Relaxed structures: Cs2Cu2SSe

Superlattices of Cs2Cu2SSe and Rb2Cu2SSe were built with (100) interfaces. Each has n planes of Cs and then n of Rb, and n was varied. Indices refer to the conventional cell of the ordered crystal (Amm2). Each stands free: its atoms and lattice relaxed, so the two kinds of layer share one in-plane lattice. The two pure crystals are given unstrained, in the same structure.

Cs2Cu2SSe (Amm2), relaxed in PBEsol (VASP):
{"group": "Amm2", "cell": {"a": 5.073, "b": 5.355, "c": 14.989}, "sites": [["Cs", "2a", 0, 0, 0.0001], ["Cs", "2b", 0.5, 0, 0.71], ["Cu", "4c", 0.2514, 0, 0.3626], ["S", "2b", 0.5, 0, 0.4776], ["Se", "2a", 0, 0, 0.2379]]}

CsRbCu2SSe (Amm2), 1 + 1 superlattice, relaxed in PBEsol (VASP):
{"group": "Amm2", "cell": {"a": 5.04, "b": 5.231, "c": 14.813}, "sites": [["Cs", "2b", 0.5, 0, 0.2907], ["Cu", "4c", 0.2508, 0, 0.637], ["Rb", "2a", 0, 0, 0.0001], ["S", "2b", 0.5, 0, 0.5206], ["Se", "2a", 0, 0, 0.7638]]}

CsRbCu2SSe (Amm2), 1 + 1 superlattice, relaxed in r2SCAN (VASP):
{"group": "Amm2", "cell": {"a": 5.079, "b": 5.306, "c": 14.992}, "sites": [["Cs", "2b", 0.5, 0, 0.2909], ["Cu", "4c", 0.2507, 0, 0.6371], ["Rb", "2a", 0, 0, 0.9995], ["S", "2b", 0.5, 0, 0.5219], ["Se", "2a", 0, 0, 0.7627]]}

CsRbCu2SSe (Cm), 2 + 2 superlattice, relaxed in PBEsol (VASP):
{"group": "Cm", "cell": {"a": 14.83, "b": 5.205, "c": 10.05, "beta": 90.16}, "sites": [["Cs", "2a", 0.2923, 0, 0.2496], ["Cs", "2a", 0.4974, 0.5, 0.5005], ["Cu", "2a", 0.1329, 0.5, 0.6283], ["Cu", "2a", 0.1371, 0.5, 0.8746], ["Cu", "2a", 0.1377, 0.5, 0.3742], ["Cu", "2a", 0.1419, 0.5, 0.123], ["Rb", "2a", 0.0007, 0, 0.9976], ["Rb", "2a", 0.289, 0, 0.7519], ["S", "2a", 0.0173, 0.5, 0.7558], ["S", "2a", 0.0239, 0.5, 0.2435], ["Se", "2a", 0.261, 0.5, 0.5075], ["Se", "2a", 0.267, 0.5, 0.9934]]}

CsRbCu2SSe (Cm), 2 + 2 superlattice, relaxed in r2SCAN (VASP):
{"group": "Cm", "cell": {"a": 15.015, "b": 5.271, "c": 10.132, "beta": 90.28}, "sites": [["Cs", "2a", 0.293, 0, 0.2502], ["Cs", "2a", 0.4967, 0.5, 0.5003], ["Cu", "2a", 0.1324, 0.5, 0.6292], ["Cu", "2a", 0.1373, 0.5, 0.8745], ["Cu", "2a", 0.1377, 0.5, 0.3738], ["Cu", "2a", 0.1424, 0.5, 0.1221], ["Rb", "2a", 0.0002, 0, 0.9974], ["Rb", "2a", 0.2896, 0, 0.7525], ["S", "2a", 0.0181, 0.5, 0.7565], ["S", "2a", 0.0256, 0.5, 0.2419], ["Se", "2a", 0.2589, 0.5, 0.5086], ["Se", "2a", 0.2662, 0.5, 0.993]]}

Rb2Cu2SSe (Amm2), relaxed in HSE06 (VASP):
{"group": "Amm2", "cell": {"a": 5.109, "b": 5.133, "c": 14.91}, "sites": [["Cu", "4c", 0.2518, 0, 0.3624], ["Rb", "2a", 0, 0, 0.0046], ["Rb", "2b", 0.5, 0, 0.7058], ["S", "2b", 0.5, 0, 0.4795], ["Se", "2a", 0, 0, 0.2361]]}

Rb2Cu2SSe (Amm2), relaxed in PBEsol (VASP):
{"group": "Amm2", "cell": {"a": 4.979, "b": 5.053, "c": 14.641}, "sites": [["Cu", "4c", 0.2512, 0, 0.3625], ["Rb", "2a", 0, 0, 0.0018], ["Rb", "2b", 0.5, 0, 0.7089], ["S", "2b", 0.5, 0, 0.4815], ["Se", "2a", 0, 0, 0.2337]]}
